Relaxed structures from a DFT study of interstitial Cu inside the layer in free-standing monolayer 2H-MoTe2

They can include metastable forms and reference structures, such as a clean host or a free molecule. Learned potentials proposed many of the starting structures, and made any amorphous part.

A slab (CuMo36Te72, charge +2, net moment 3 μB), relaxed in r2SCAN+rVV10:
109
Lattice="21.2375 0 0 -10.6187 18.3922 0 0 0 20" pbc="T T F"
Te -1.759 5.269 8.103
Te 1.797 5.253 8.122
Te -7.029 14.272 8.149
Te -5.221 17.335 8.12
Te 5.158 17.279 8.094
Te 7.094 2.04 8.213
Te 10.632 2.05 8.19
Te 14.181 2.025 8.205
Te 3.546 2.061 8.243
Te 0.047 2.222 8.188
Te 5.321 5.128 8.208
Te 8.863 5.108 8.205
Te 12.408 5.098 8.212
Te 15.957 5.091 8.203
Te -3.557 8.203 8.209
Te 0.011 8.229 8.214
Te 3.564 8.21 8.204
Te 7.098 8.171 8.191
Te 10.629 8.164 8.2
Te 14.158 8.159 8.193
Te -5.314 11.233 8.196
Te 1.756 11.25 8.189
Te 5.303 11.223 8.197
Te 8.844 11.22 8.202
Te 12.393 11.227 8.211
Te -1.775 11.251 8.192
Te 7 14.25 8.178
Te -3.535 14.298 8.222
Te -0.015 14.297 8.191
Te 3.493 14.266 8.204
Te 10.599 14.286 8.213
Te 8.739 17.255 8.184
Te -1.758 17.37 8.199
Te 1.734 17.363 8.209
Te 17.793 1.968 8.3
Te -8.753 17.294 8.302
Mo 10.606 0.019 10
Cu 1.231 0.725 10.001
Mo 19.786 0.811 10
Mo 12.406 3.042 10
Mo 5.323 3.082 10
Mo 8.873 3.059 10
Mo 15.945 3.052 10
Mo -1.69 3.423 10
Mo 1.819 3.358 10
Mo -3.512 6.142 10
Mo 7.09 6.143 10
Mo 10.633 6.127 10
Mo 14.192 6.123 10
Mo 0.023 6.159 10
Mo 3.53 6.162 10
Mo -1.779 9.225 10
Mo 1.79 9.232 10
Mo 5.34 9.195 10
Mo 8.854 9.182 10
Mo 12.401 9.177 10
Mo 15.902 9.2 10
Mo -3.545 12.24 10
Mo 3.522 12.232 10
Mo 7.061 12.243 10
Mo 10.609 12.24 10
Mo -7.063 12.274 10
Mo -0.01 12.264 10
Mo 8.744 15.211 10
Mo 12.469 15.161 10
Mo -1.755 15.332 10
Mo 1.739 15.309 10
Mo 5.255 15.31 10
Mo -5.327 15.353 10
Mo 6.798 18.105 10
Mo -6.838 18.323 10
Mo -3.541 18.362 10
Mo 3.533 18.359 10
Te 17.793 1.968 11.699
Te -8.752 17.293 11.698
Te 7.094 2.04 11.787
Te 10.632 2.05 11.809
Te 14.181 2.025 11.794
Te 3.546 2.061 11.757
Te 0.047 2.223 11.812
Te 5.321 5.128 11.792
Te 8.863 5.108 11.794
Te 12.409 5.098 11.787
Te 15.956 5.091 11.796
Te -3.557 8.202 11.79
Te 0.01 8.229 11.786
Te 3.564 8.21 11.796
Te 7.098 8.171 11.809
Te 10.629 8.164 11.799
Te 14.158 8.159 11.806
Te -5.314 11.233 11.803
Te 1.756 11.25 11.811
Te 5.303 11.223 11.803
Te 8.845 11.22 11.798
Te 12.393 11.227 11.788
Te -1.775 11.251 11.808
Te 7 14.25 11.822
Te -3.536 14.298 11.777
Te -0.015 14.297 11.809
Te 3.493 14.266 11.796
Te 10.599 14.286 11.788
Te 8.739 17.255 11.816
Te -1.758 17.37 11.801
Te 1.734 17.363 11.79
Te -1.759 5.27 11.897
Te 1.797 5.253 11.878
Te -7.029 14.271 11.851
Te -5.221 17.334 11.879
Te 5.158 17.279 11.906

A slab (CuMo36Te72, charge +2, net moment 1 μB), relaxed in r2SCAN+rVV10:
109
Lattice="21.2375 0 0 -10.6187 18.3922 0 0 0 20" pbc="T T F"
Te 0.182 2.152 8.09
Te 17.51 2.152 8.091
Te -1.772 5.26 8.138
Te 8.846 17.158 8.091
Te -8.722 17.297 8.137
Te 5.178 17.297 8.138
Te 3.608 2.041 8.248
Te 14.086 2.042 8.249
Te 1.799 5.173 8.248
Te 15.893 5.173 8.249
Te 7.039 14.247 8.248
Te 10.655 14.247 8.247
Te 7.1 2.05 8.289
Te 10.595 2.051 8.29
Te 5.325 5.121 8.303
Te 8.847 5.114 8.31
Te 12.369 5.121 8.304
Te -3.557 8.218 8.283
Te 0.012 8.218 8.283
Te 3.553 8.192 8.29
Te 7.08 8.174 8.309
Te 10.614 8.174 8.309
Te 14.14 8.192 8.29
Te -5.306 11.244 8.293
Te 1.762 11.244 8.293
Te 5.301 11.219 8.289
Te 8.847 11.221 8.304
Te 12.393 11.219 8.29
Te -1.772 11.254 8.288
Te -7.052 14.272 8.283
Te -3.53 14.3 8.287
Te -0.013 14.3 8.288
Te 3.508 14.272 8.283
Te -5.267 17.364 8.282
Te -1.772 17.366 8.293
Te 1.724 17.364 8.283
Cu 19.465 1.023 9.078
Mo -1.773 3.288 9.929
Mo -10.429 18.284 9.928
Mo 6.885 18.284 9.929
Mo 1.837 3.107 10.013
Mo 15.856 3.107 10.015
Mo -3.52 6.136 10.04
Mo -0.025 6.135 10.04
Mo 8.847 15.247 10.013
Mo -8.838 15.347 10.039
Mo 5.293 15.346 10.04
Mo -7.09 18.371 10.039
Mo 3.546 18.372 10.041
Mo 7.095 0.015 10.091
Mo 10.599 0.014 10.092
Mo 5.324 3.056 10.084
Mo 8.847 3.066 10.106
Mo 12.37 3.056 10.085
Mo 7.085 6.137 10.108
Mo 10.608 6.137 10.109
Mo 3.536 6.151 10.084
Mo 14.157 6.152 10.085
Mo -1.772 9.212 10.081
Mo 1.787 9.207 10.091
Mo 5.307 9.198 10.105
Mo 8.847 9.188 10.108
Mo 12.386 9.198 10.106
Mo 15.906 9.207 10.092
Mo 3.539 12.241 10.091
Mo 14.154 12.24 10.091
Mo -3.537 12.266 10.095
Mo -0.007 12.266 10.095
Mo 7.059 12.255 10.084
Mo 10.635 12.255 10.084
Mo -5.298 15.321 10.08
Mo -1.772 15.322 10.095
Mo 1.755 15.321 10.081
Te -0.019 2.035 11.674
Te 17.712 2.035 11.676
Te 8.847 17.391 11.674
Te 3.524 2.035 11.847
Te 14.169 2.035 11.849
Te 1.752 5.103 11.848
Te 15.941 5.104 11.849
Te 7.076 14.323 11.848
Te 10.618 14.323 11.848
Te 7.076 2.045 11.902
Te 10.617 2.046 11.903
Te -1.772 5.138 11.872
Te 5.299 5.106 11.885
Te 8.846 5.109 11.91
Te 12.394 5.106 11.886
Te -3.545 8.169 11.861
Te 0.001 8.169 11.861
Te 3.537 8.175 11.902
Te 7.075 8.176 11.91
Te 10.618 8.177 11.91
Te 14.156 8.175 11.903
Te -5.309 11.243 11.896
Te -1.772 11.239 11.894
Te 1.765 11.243 11.895
Te 5.308 11.241 11.902
Te 12.385 11.242 11.903
Te 8.847 11.25 11.884
Te -7.089 14.308 11.86
Te -3.544 14.308 11.894
Te 0 14.308 11.894
Te 3.545 14.307 11.861
Te -8.828 17.358 11.872
Te -5.316 17.378 11.861
Te -1.772 17.369 11.895
Te 1.772 17.378 11.862
Te 5.284 17.358 11.873

A slab (CuMo36Te72, charge +2, net moment 5 μB), relaxed in r2SCAN+rVV10:
109
Lattice="21.2375 0 0 -10.6187 18.3922 0 0 0 20" pbc="T T F"
Te -1.762 5.309 8.105
Te 1.784 5.264 8.13
Te -5.218 17.333 8.113
Te 5.165 17.279 8.097
Te 7.091 2.038 8.202
Te 14.194 2.024 8.198
Te 10.636 2.051 8.2
Te 0.031 2.258 8.198
Te 5.313 5.123 8.211
Te 8.863 5.106 8.204
Te 12.41 5.097 8.209
Te 15.965 5.098 8.214
Te -3.556 8.227 8.2
Te 3.559 8.214 8.201
Te 7.092 8.169 8.197
Te 10.628 8.165 8.198
Te 14.164 8.162 8.196
Te 0.005 8.258 8.205
Te -5.31 11.241 8.19
Te 5.296 11.225 8.191
Te 8.845 11.22 8.201
Te 12.396 11.224 8.212
Te -1.775 11.268 8.193
Te 1.757 11.259 8.189
Te 6.996 14.244 8.184
Te -7.021 14.272 8.155
Te -3.534 14.3 8.211
Te -0.015 14.307 8.192
Te 3.492 14.267 8.194
Te 10.608 14.277 8.208
Te 8.755 17.241 8.21
Te -1.758 17.372 8.201
Te 1.742 17.361 8.206
Te 3.541 2.046 8.256
Te 17.804 1.972 8.295
Te -8.765 17.289 8.299
Mo 10.615 0.012 10
Cu 1.206 0.692 10
Mo 19.783 0.833 10
Mo 12.424 3.043 10
Mo 15.951 3.044 10
Mo 5.34 3.074 10
Mo 8.859 3.058 10
Mo 1.83 3.357 10
Mo -1.706 3.452 10
Mo 7.093 6.135 10
Mo 10.635 6.128 10
Mo 14.183 6.125 10
Mo -3.508 6.188 10
Mo 0.003 6.216 10
Mo 3.528 6.175 10
Mo -1.784 9.245 10
Mo 1.787 9.243 10
Mo 5.33 9.206 10
Mo 8.856 9.182 10
Mo 12.401 9.171 10
Mo 15.911 9.217 10
Mo 3.522 12.241 10
Mo 7.052 12.223 10
Mo 10.612 12.236 10
Mo -7.056 12.264 10
Mo -3.547 12.254 10
Mo -0.006 12.278 10
Mo 8.757 15.179 10
Mo 12.477 15.159 10
Mo -1.766 15.328 10
Mo 1.748 15.307 10
Mo 5.23 15.307 10
Mo -5.303 15.355 10
Mo 6.803 18.116 10
Mo -6.836 18.287 10
Mo -3.541 18.371 10
Mo 3.531 18.364 10
Te 3.541 2.046 11.745
Te 17.804 1.973 11.704
Te -8.764 17.289 11.702
Te 7.091 2.038 11.799
Te 14.194 2.024 11.801
Te 10.636 2.051 11.8
Te 0.031 2.258 11.802
Te 5.313 5.123 11.79
Te 8.863 5.106 11.796
Te 12.41 5.097 11.791
Te 15.965 5.098 11.786
Te -3.556 8.227 11.801
Te 3.559 8.214 11.799
Te 7.092 8.169 11.803
Te 10.628 8.165 11.802
Te 14.164 8.162 11.804
Te 0.005 8.258 11.795
Te -5.31 11.241 11.81
Te 5.296 11.225 11.809
Te 8.845 11.22 11.8
Te 12.396 11.224 11.789
Te -1.775 11.268 11.807
Te 1.757 11.259 11.811
Te 6.996 14.244 11.816
Te -7.02 14.272 11.846
Te -3.534 14.3 11.79
Te -0.014 14.307 11.809
Te 3.492 14.267 11.806
Te 10.608 14.277 11.793
Te 8.755 17.242 11.79
Te -1.758 17.372 11.799
Te 1.742 17.361 11.794
Te -1.763 5.309 11.895
Te 1.784 5.264 11.87
Te -5.218 17.333 11.888
Te 5.165 17.279 11.903

A slab (CuMo36Te72, net moment 1 μB), relaxed in r2SCAN+rVV10:
109
Lattice="21.2375 0 0 -10.6187 18.3922 0 0 0 20" pbc="T T F"
Te 0.149 2.141 8.127
Te 17.558 2.15 8.121
Te -1.765 5.268 8.133
Te 8.862 17.19 8.113
Te -8.701 17.294 8.123
Te 5.158 17.285 8.109
Te 14.099 2.03 8.246
Te 7.043 14.259 8.244
Te 10.653 14.258 8.247
Te 3.605 2.03 8.251
Te 7.102 2.043 8.281
Te 10.6 2.043 8.278
Te 5.324 5.115 8.288
Te 8.851 5.112 8.298
Te 12.379 5.113 8.292
Te 1.795 5.165 8.254
Te 15.905 5.16 8.251
Te -3.55 8.214 8.28
Te 0.013 8.222 8.272
Te 3.554 8.191 8.284
Te 7.085 8.172 8.299
Te 10.617 8.172 8.299
Te 14.146 8.188 8.285
Te -5.305 11.24 8.283
Te 1.764 11.241 8.281
Te 5.303 11.221 8.279
Te 8.85 11.228 8.296
Te 12.396 11.22 8.283
Te -1.771 11.252 8.28
Te -7.049 14.273 8.28
Te -3.526 14.292 8.277
Te -0.015 14.292 8.275
Te 3.506 14.268 8.273
Te -5.254 17.352 8.266
Te -1.769 17.358 8.279
Te 1.717 17.353 8.267
Cu 19.456 0.999 9.193
Mo -1.743 3.323 9.944
Mo -10.359 18.29 9.942
Mo 6.812 18.256 9.94
Mo 1.832 3.095 10.012
Mo 15.867 3.093 10.011
Mo -3.513 6.139 10.038
Mo -0.028 6.159 10.038
Mo -8.833 15.348 10.034
Mo 5.285 15.344 10.028
Mo 8.847 15.254 10.01
Mo -7.059 18.345 10.033
Mo 3.529 18.35 10.028
Mo 7.099 -0.001 10.077
Mo 10.6 0.001 10.076
Mo 12.373 3.049 10.069
Mo 5.333 3.057 10.07
Mo 8.853 3.064 10.088
Mo 7.083 6.131 10.092
Mo 10.618 6.132 10.093
Mo 14.159 6.148 10.074
Mo 3.548 6.15 10.072
Mo -1.766 9.217 10.072
Mo 1.783 9.208 10.08
Mo 5.315 9.198 10.09
Mo 8.851 9.192 10.094
Mo 12.386 9.195 10.093
Mo 15.914 9.206 10.082
Mo 3.537 12.239 10.078
Mo 14.16 12.239 10.081
Mo -3.537 12.26 10.083
Mo -0.003 12.262 10.082
Mo 7.057 12.258 10.072
Mo 10.64 12.257 10.074
Mo -5.284 15.318 10.069
Mo -1.769 15.317 10.081
Mo 1.746 15.314 10.066
Te 8.851 17.422 11.647
Te -0.004 2.042 11.692
Te 17.729 2.029 11.667
Te 3.539 2.024 11.829
Te 14.169 2.021 11.831
Te 1.758 5.107 11.83
Te 15.944 5.095 11.834
Te -7.081 14.305 11.844
Te 3.539 14.302 11.843
Te 7.073 14.328 11.834
Te 10.618 14.328 11.837
Te 1.762 17.366 11.848
Te 7.084 2.04 11.879
Te 10.62 2.038 11.881
Te 5.303 5.101 11.87
Te 8.851 5.107 11.887
Te 12.399 5.097 11.868
Te -1.766 5.16 11.882
Te -3.54 8.172 11.851
Te 0.004 8.18 11.857
Te 3.542 8.175 11.881
Te 7.081 8.173 11.889
Te 10.619 8.173 11.891
Te 14.158 8.172 11.885
Te -5.307 11.24 11.883
Te -1.769 11.241 11.88
Te 1.768 11.241 11.88
Te 5.309 11.241 11.885
Te 12.389 11.24 11.887
Te 8.848 11.254 11.867
Te -3.536 14.3 11.88
Te -0.002 14.301 11.879
Te -8.796 17.346 11.883
Te 5.254 17.34 11.885
Te -5.296 17.365 11.856
Te -1.768 17.362 11.878

A slab (CuMo36Te72, charge +1), relaxed in r2SCAN+rVV10:
109
Lattice="21.2375 0 0 -10.6187 18.3922 0 0 0 20" pbc="T T F"
Te 0.185 2.151 8.09
Te 17.51 2.151 8.092
Te -1.771 5.259 8.145
Te 8.847 17.155 8.091
Te -8.72 17.295 8.144
Te 5.179 17.296 8.145
Te 3.612 2.042 8.252
Te 7.103 2.049 8.294
Te 10.595 2.049 8.294
Te 14.085 2.043 8.254
Te 5.327 5.119 8.304
Te 8.849 5.114 8.314
Te 12.37 5.119 8.306
Te 1.805 5.171 8.252
Te 15.891 5.172 8.254
Te -3.554 8.216 8.285
Te 0.013 8.216 8.284
Te 3.556 8.192 8.294
Te 7.084 8.171 8.313
Te 10.613 8.171 8.313
Te 14.141 8.192 8.295
Te -5.306 11.241 8.296
Te 1.766 11.241 8.296
Te 5.302 11.216 8.293
Te 8.849 11.219 8.306
Te 12.395 11.216 8.294
Te -1.77 11.253 8.292
Te 7.042 14.243 8.252
Te 10.655 14.242 8.251
Te -7.05 14.272 8.284
Te -3.528 14.298 8.291
Te -0.012 14.298 8.291
Te 3.51 14.272 8.285
Te -5.266 17.361 8.283
Te -1.77 17.366 8.297
Te 1.726 17.361 8.285
Cu 19.467 1.022 9.068
Mo -1.771 3.281 9.93
Mo -10.432 18.284 9.929
Mo 6.891 18.285 9.93
Mo 1.835 3.103 10.014
Mo 15.862 3.103 10.016
Mo -3.522 6.135 10.042
Mo -0.019 6.135 10.041
Mo -8.837 15.34 10.04
Mo 5.297 15.341 10.041
Mo 8.849 15.25 10.015
Mo -7.085 18.373 10.04
Mo 3.545 18.374 10.042
Mo 7.092 0.01 10.092
Mo 10.605 0.01 10.093
Mo 5.328 3.057 10.085
Mo 8.849 3.069 10.107
Mo 12.369 3.057 10.087
Mo 7.083 6.133 10.11
Mo 10.614 6.133 10.111
Mo 3.541 6.151 10.085
Mo 14.156 6.151 10.087
Mo -1.77 9.211 10.081
Mo 1.784 9.202 10.092
Mo 5.312 9.194 10.106
Mo 8.849 9.19 10.11
Mo 12.384 9.194 10.107
Mo 15.912 9.203 10.093
Mo 3.541 12.244 10.092
Mo 7.061 12.249 10.085
Mo 10.636 12.25 10.085
Mo 14.156 12.244 10.092
Mo -3.538 12.262 10.096
Mo -0.002 12.263 10.095
Mo -5.296 15.319 10.081
Mo -1.77 15.323 10.096
Mo 1.756 15.319 10.081
Te -0.018 2.033 11.675
Te 17.715 2.034 11.677
Te 8.849 17.39 11.675
Te 3.528 2.036 11.845
Te 14.169 2.036 11.847
Te 1.757 5.102 11.846
Te 15.939 5.103 11.848
Te 7.079 14.318 11.846
Te 10.619 14.318 11.846
Te 7.079 2.043 11.9
Te 10.617 2.043 11.901
Te -1.77 5.137 11.868
Te 5.301 5.104 11.886
Te 8.848 5.109 11.909
Te 12.395 5.105 11.888
Te -3.541 8.167 11.862
Te 0.001 8.167 11.861
Te 3.54 8.175 11.9
Te 7.079 8.174 11.909
Te 10.617 8.174 11.91
Te 14.157 8.175 11.901
Te -5.309 11.24 11.894
Te -1.77 11.238 11.891
Te 1.768 11.24 11.893
Te 5.309 11.239 11.9
Te 8.849 11.248 11.886
Te 12.388 11.239 11.9
Te -7.087 14.307 11.86
Te -3.541 14.305 11.891
Te 0.001 14.305 11.892
Te 3.546 14.307 11.861
Te -8.825 17.356 11.867
Te -5.315 17.375 11.861
Te -1.77 17.369 11.893
Te 1.775 17.375 11.862
Te 5.285 17.356 11.868

A slab (CuMo36Te72, charge +1, net moment 2 μB), relaxed in r2SCAN+rVV10:
109
Lattice="21.2375 0 0 -10.6187 18.3922 0 0 0 20" pbc="T T F"
Te -1.778 5.274 8.098
Te -8.697 17.285 8.074
Te 5.162 17.297 8.096
Te 3.586 2.029 8.228
Te 7.097 2.049 8.248
Te 14.109 2.032 8.238
Te 0.09 2.121 8.173
Te 17.597 2.105 8.185
Te 1.782 5.149 8.238
Te 15.914 5.158 8.239
Te 12.393 11.223 8.249
Te -1.768 11.254 8.249
Te -3.524 14.297 8.246
Te -0.011 14.297 8.249
Te 7.051 14.276 8.237
Te 10.654 14.274 8.229
Te 8.83 17.254 8.171
Te -1.769 17.364 8.25
Te 10.598 2.049 8.251
Te 5.315 5.113 8.267
Te 8.846 5.117 8.262
Te 12.376 5.117 8.262
Te -3.554 8.22 8.252
Te 0.012 8.21 8.261
Te 3.552 8.188 8.252
Te 7.082 8.174 8.265
Te 10.612 8.174 8.263
Te 14.143 8.191 8.251
Te -5.303 11.243 8.25
Te 1.767 11.242 8.254
Te 5.305 11.224 8.252
Te 8.849 11.235 8.268
Te -7.049 14.272 8.255
Te 3.516 14.278 8.261
Te -5.264 17.362 8.254
Te 1.723 17.361 8.251
Cu 19.494 1.004 9.464
Mo 7.104 0.012 10.05
Mo 5.322 3.045 10.047
Mo 1.831 3.087 10.008
Mo 12.367 3.058 10.046
Mo 15.877 3.094 10.011
Mo -1.799 3.402 9.97
Mo -0.042 6.127 10.025
Mo -3.503 6.152 10.025
Mo 3.533 6.151 10.049
Mo 14.154 6.154 10.046
Mo -1.774 9.222 10.047
Mo 14.161 12.235 10.05
Mo 7.058 12.259 10.05
Mo 10.644 12.263 10.047
Mo -5.285 15.314 10.043
Mo 1.746 15.319 10.047
Mo 8.86 15.263 10.008
Mo -8.825 15.36 10.018
Mo 5.293 15.367 10.024
Mo -10.284 18.202 9.971
Mo 6.77 18.25 9.971
Mo -7.093 18.357 10.018
Mo 3.539 18.351 10.024
Mo 10.596 0.009 10.051
Mo 8.845 3.073 10.058
Mo 7.082 6.134 10.062
Mo 10.612 6.135 10.06
Mo 1.791 9.208 10.054
Mo 5.313 9.195 10.062
Mo 8.848 9.194 10.062
Mo 12.381 9.197 10.059
Mo 15.91 9.211 10.052
Mo 3.541 12.238 10.054
Mo -3.535 12.265 10.053
Mo -0.002 12.263 10.055
Mo -1.77 15.322 10.053
Te -0.033 2.031 11.664
Te 17.696 2.046 11.697
Te 8.845 17.409 11.662
Te 3.539 2.023 11.824
Te 14.15 2.03 11.818
Te 1.756 5.106 11.82
Te 5.302 5.103 11.84
Te 12.39 5.108 11.842
Te 15.936 5.122 11.817
Te -3.548 8.193 11.833
Te 0.005 8.182 11.825
Te 8.851 11.251 11.84
Te -7.07 14.293 11.821
Te 3.536 14.298 11.824
Te 7.075 14.321 11.821
Te 10.636 14.318 11.824
Te -5.293 17.369 11.821
Te 1.749 17.369 11.832
Te 7.084 2.045 11.857
Te 10.61 2.047 11.855
Te 8.847 5.113 11.86
Te -1.776 5.204 11.915
Te 3.544 8.177 11.861
Te 7.081 8.174 11.861
Te 10.615 8.175 11.86
Te 14.151 8.181 11.856
Te -5.305 11.244 11.854
Te -1.769 11.247 11.855
Te 1.767 11.242 11.856
Te 5.31 11.236 11.861
Te 12.39 11.236 11.858
Te -3.534 14.302 11.854
Te -0.005 14.302 11.855
Te -8.756 17.319 11.926
Te 5.224 17.329 11.916
Te -1.77 17.366 11.854

A slab (CuMo36Te72, charge -1, net moment 2 μB), relaxed in r2SCAN+rVV10:
109
Lattice="21.2375 0 0 -10.6187 18.3922 0 0 0 20" pbc="T T F"
Te 7.082 2.042 8.128
Te 10.623 2.042 8.129
Te 5.299 5.103 8.141
Te 8.853 5.11 8.124
Te 12.407 5.102 8.142
Te -1.767 5.191 8.105
Te 3.54 8.178 8.128
Te 7.082 8.177 8.124
Te 10.623 8.177 8.125
Te 14.165 8.178 8.129
Te -5.3 11.245 8.128
Te -1.767 11.25 8.128
Te 1.767 11.246 8.128
Te 5.31 11.244 8.129
Te 12.394 11.244 8.129
Te 8.852 11.259 8.143
Te -3.529 14.303 8.128
Te -0.003 14.303 8.128
Te -8.776 17.332 8.106
Te 5.243 17.332 8.108
Te -1.766 17.365 8.128
Te 3.529 2.024 8.176
Te 14.175 2.024 8.178
Te 1.748 5.11 8.176
Te 15.957 5.109 8.178
Te -3.537 8.192 8.156
Te 0.004 8.192 8.156
Te -7.063 14.299 8.157
Te 3.53 14.299 8.158
Te 7.071 14.33 8.179
Te 10.633 14.33 8.178
Te -5.292 17.365 8.156
Te 1.76 17.365 8.157
Te -0.03 2.026 8.337
Te 17.734 2.025 8.339
Te 8.852 17.411 8.34
Mo 7.104 0.003 9.929
Mo 10.6 0.002 9.93
Mo 5.33 3.055 9.935
Mo 8.852 3.066 9.919
Mo 12.375 3.055 9.937
Mo 7.082 6.133 9.917
Mo 10.623 6.133 9.918
Mo 3.54 6.153 9.935
Mo 14.164 6.153 9.937
Mo -5.317 9.217 9.93
Mo -1.767 9.233 9.938
Mo 1.785 9.217 9.929
Mo 5.312 9.198 9.92
Mo 8.852 9.198 9.918
Mo 12.393 9.199 9.92
Mo -7.065 12.244 9.93
Mo 3.532 12.243 9.931
Mo -3.53 12.268 9.927
Mo -0.003 12.267 9.927
Mo 7.063 12.256 9.938
Mo 10.642 12.257 9.938
Mo -5.275 15.312 9.938
Mo -1.767 15.32 9.927
Mo 1.742 15.311 9.939
Mo 1.828 3.099 9.989
Mo 15.877 3.098 9.991
Mo -1.767 3.385 10.05
Mo -3.497 6.171 9.971
Mo -0.035 6.17 9.97
Mo -8.795 15.344 9.972
Mo 5.261 15.343 9.973
Mo 8.852 15.265 9.992
Mo -7.062 18.341 9.971
Mo 3.529 18.341 9.973
Mo -10.34 18.236 10.051
Mo 6.807 18.235 10.052
Cu 19.471 1.024 10.745
Te 3.593 2.029 11.749
Te 7.1 2.046 11.725
Te 10.604 2.046 11.725
Te 5.317 5.114 11.714
Te 8.852 5.113 11.709
Te 12.387 5.114 11.716
Te 1.784 5.163 11.749
Te -3.546 8.231 11.735
Te 0.014 8.231 11.734
Te 3.551 8.191 11.724
Te 7.085 8.175 11.709
Te 10.62 8.175 11.71
Te 14.153 8.191 11.725
Te -5.297 11.246 11.728
Te 1.764 11.246 11.728
Te 5.304 11.226 11.726
Te 8.852 11.236 11.716
Te 12.401 11.227 11.726
Te -1.767 11.261 11.732
Te -7.034 14.271 11.734
Te -3.519 14.297 11.733
Te -0.014 14.297 11.733
Te 3.5 14.27 11.735
Te -5.253 17.354 11.734
Te -1.767 17.362 11.727
Te 1.72 17.354 11.736
Te 14.111 2.029 11.751
Te 15.921 5.163 11.75
Te 7.043 14.272 11.752
Te 10.662 14.272 11.752
Te 0.137 2.123 11.857
Te 17.568 2.123 11.859
Te -1.766 5.289 11.892
Te 8.852 17.219 11.859
Te -8.691 17.284 11.893
Te 5.158 17.283 11.895

A slab (CuMo36Te72, charge -1), relaxed in r2SCAN+rVV10:
109
Lattice="21.2375 0 0 -10.6187 18.3922 0 0 0 20" pbc="T T F"
Te 7.082 2.034 8.131
Te 10.622 2.032 8.129
Te 5.301 5.095 8.136
Te 8.851 5.103 8.127
Te 12.401 5.091 8.138
Te -1.767 5.187 8.096
Te -3.542 8.184 8.149
Te 0.005 8.192 8.144
Te 3.543 8.176 8.127
Te 7.08 8.172 8.121
Te 10.619 8.171 8.119
Te 14.156 8.173 8.123
Te -5.308 11.243 8.122
Te -1.77 11.247 8.123
Te 1.768 11.246 8.124
Te 5.309 11.244 8.122
Te 12.387 11.242 8.12
Te 8.847 11.258 8.144
Te -3.534 14.297 8.123
Te -0.005 14.298 8.123
Te -8.78 17.333 8.096
Te 5.24 17.33 8.091
Te -5.286 17.356 8.144
Te -1.768 17.356 8.127
Te 3.537 2.009 8.184
Te 14.17 2.005 8.181
Te 1.755 5.111 8.174
Te 15.945 5.1 8.168
Te -7.079 14.305 8.166
Te 3.537 14.304 8.169
Te 7.074 14.336 8.167
Te 10.616 14.335 8.167
Te 1.751 17.356 8.15
Te 17.73 2.043 8.316
Te -0.003 2.054 8.291
Te 8.85 17.453 8.38
Mo 12.373 3.046 9.936
Mo 5.332 3.054 9.936
Mo 8.853 3.056 9.92
Mo 3.55 6.149 9.932
Mo 7.077 6.129 9.916
Mo 10.624 6.129 9.915
Mo 14.155 6.147 9.93
Mo -1.767 9.226 9.928
Mo 1.782 9.215 9.923
Mo 5.316 9.202 9.916
Mo 8.851 9.191 9.914
Mo 12.383 9.198 9.914
Mo 15.913 9.212 9.921
Mo 3.536 12.237 9.928
Mo 14.16 12.237 9.925
Mo -3.537 12.262 9.921
Mo -0.004 12.264 9.922
Mo 7.053 12.267 9.934
Mo 10.642 12.263 9.932
Mo -5.274 15.316 9.935
Mo -1.769 15.31 9.925
Mo 1.733 15.312 9.938
Mo -3.517 18.381 9.929
Mo -0.021 18.383 9.93
Mo 1.817 3.094 9.983
Mo 15.884 3.094 9.984
Mo -1.745 3.36 10.032
Mo -3.503 6.153 9.956
Mo -0.039 6.171 9.957
Mo 8.846 15.255 9.992
Mo -8.835 15.356 9.97
Mo 5.288 15.357 9.974
Mo -10.296 18.296 10.044
Mo -7.053 18.307 9.967
Mo 3.523 18.306 9.971
Mo 6.749 18.269 10.046
Cu 19.455 0.98 10.681
Te 3.59 2.015 11.737
Te 7.098 2.036 11.723
Te 10.605 2.036 11.725
Te 14.115 2.013 11.742
Te 5.317 5.108 11.717
Te 8.851 5.108 11.705
Te 12.386 5.105 11.713
Te 1.783 5.161 11.738
Te 15.915 5.156 11.742
Te -3.55 8.219 11.719
Te 0.011 8.226 11.726
Te 3.552 8.189 11.717
Te 7.083 8.172 11.707
Te 10.617 8.171 11.707
Te 14.147 8.187 11.717
Te -5.305 11.241 11.721
Te 1.763 11.243 11.723
Te 5.303 11.225 11.726
Te 8.848 11.235 11.705
Te 12.394 11.223 11.723
Te -1.771 11.254 11.723
Te -7.049 14.275 11.718
Te -3.524 14.288 11.729
Te -0.017 14.288 11.732
Te 3.507 14.274 11.723
Te -5.249 17.344 11.741
Te 1.712 17.344 11.741
Te -1.769 17.352 11.726
Te 0.113 2.139 11.833
Te 17.597 2.147 11.837
Te 7.044 14.272 11.76
Te 10.65 14.27 11.756
Te -1.766 5.277 11.867
Te 8.861 17.224 11.861
Te -8.694 17.289 11.894
Te 5.153 17.284 11.909
